Relaxed structures: F-43m BeTe(110) on P-4m2 AlInP2(112) [zincblende (110)]

2 cells of BeTe(110) on 1 of AlInP2(112), with [001] along [1-10]; the film is strained by +0.5% and +0.2% in the plane and +0.0% along its normal. The learned potential PET-MAD placed the film on the substrate, for up to three pairs of terminations. DFT then relaxed up to 6 Å on each side of the interface, with the rest of the substrate held and the rest of the film rigid, and the same atoms of each slab alone.

The interface (9 Al, 20 Be, 9 In, 18 P and 20 Te atoms), relaxed in r2SCAN+rVV10:
76
Lattice="5.6563 0 0 0 8.0216 0 0 0 50.4" pbc="T T F"
P 4.181 5.844 7.042
P 3.98 2.04 7.204
In 5.264 7.989 7.721
Al 5.234 3.911 7.767
P 1.394 3.85 9.243
In 2.826 5.938 9.217
Al 2.815 1.945 9.265
P 1.422 0.022 9.435
P 4.225 1.855 11.218
In 5.631 3.963 11.36
P 4.2 6.053 11.388
Al 5.641 7.956 11.352
P 1.414 7.875 13.242
In 2.828 1.949 13.332
Al 2.828 5.96 13.332
P 1.414 4.045 13.422
P 4.242 5.881 15.248
Al 0 3.966 15.338
In 0 7.977 15.338
P 4.242 2.051 15.428
Al 2.828 1.972 17.343
P 1.414 3.887 17.253
In 2.828 5.983 17.343
P 1.414 0.057 17.433
P 4.225 1.88 19.273
In 5.641 3.974 19.331
Al 5.65 7.993 19.334
P 4.24 6.077 19.451
P 1.415 7.901 21.234
In 2.827 1.978 21.394
P 1.415 4.081 21.411
Al 2.827 5.992 21.378
Al 5.594 4.028 23.253
In 5.577 7.96 23.254
P 4.137 5.894 23.377
P 4.275 2.083 23.471
Be 3.081 2.023 25.242
Be 3.061 5.961 25.229
Te 1.59 3.996 25.367
Te 1.708 8.001 25.42
Te 4.446 1.991 27.305
Te 4.449 5.992 27.286
Be 0.203 8.003 27.34
Be 0.188 3.991 27.353
Be 3.03 1.984 29.299
Te 1.626 3.992 29.315
Be 3.035 5.998 29.29
Te 1.62 8.001 29.321
Te 4.447 1.986 31.294
Be 0.199 3.988 31.296
Te 4.447 5.997 31.294
Be 0.199 7.999 31.296
Be 3.028 1.983 33.292
Te 1.619 3.992 33.29
Be 3.028 5.994 33.292
Te 1.619 8.002 33.29
Te 4.447 1.986 35.287
Be 0.199 3.988 35.288
Te 4.447 5.997 35.287
Be 0.199 7.999 35.288
Be 3.028 1.983 37.285
Te 1.619 3.992 37.283
Be 3.028 5.994 37.285
Te 1.619 8.002 37.283
Te 4.438 1.987 39.276
Be 0.19 3.992 39.252
Te 4.438 5.998 39.276
Be 0.19 8.003 39.252
Te 1.62 3.993 41.244
Te 1.62 8.004 41.244
Be 3.037 1.988 41.316
Be 3.037 5.999 41.316
Be 5.443 3.991 42.762
Be 5.443 8.002 42.762
Te 4.336 1.985 43.389
Te 4.336 5.996 43.389

The strained slab of F-43m BeTe(110) alone (20 Be and 20 Te atoms), relaxed in r2SCAN+rVV10:
40
Lattice="5.6563 0 0 0 8.0216 0 0 0 32" pbc="T T F"
Te 1.499 3.989 6.899
Te 1.499 7.999 6.899
Be 2.607 1.983 7.529
Be 2.607 5.994 7.528
Te 4.439 1.986 9.047
Be 0.199 3.991 8.973
Te 4.439 5.997 9.047
Be 0.199 8.002 8.973
Be 3.008 1.984 11.039
Te 1.6 3.99 11.013
Be 3.008 5.995 11.039
Te 1.6 8.001 11.013
Te 4.439 1.984 13.006
Be 0.192 3.986 13.008
Te 4.439 5.995 13.006
Be 0.192 7.997 13.008
Be 3.02 1.981 15.004
Te 1.611 3.99 15.002
Be 3.02 5.992 15.004
Te 1.611 8 15.002
Te 4.439 1.984 16.999
Be 0.192 3.986 17
Te 4.439 5.995 16.999
Be 0.192 7.997 17
Be 3.02 1.981 18.997
Te 1.611 3.99 18.995
Be 3.02 5.992 18.997
Te 1.611 8 18.995
Te 4.43 1.985 20.988
Be 0.182 3.99 20.964
Te 4.43 5.995 20.988
Be 0.182 8.001 20.964
Be 3.029 1.986 23.028
Te 1.612 3.991 22.956
Be 3.029 5.997 23.028
Te 1.612 8.002 22.956
Be 5.435 3.988 24.474
Be 5.435 7.999 24.474
Te 4.328 1.983 25.101
Te 4.328 5.994 25.101
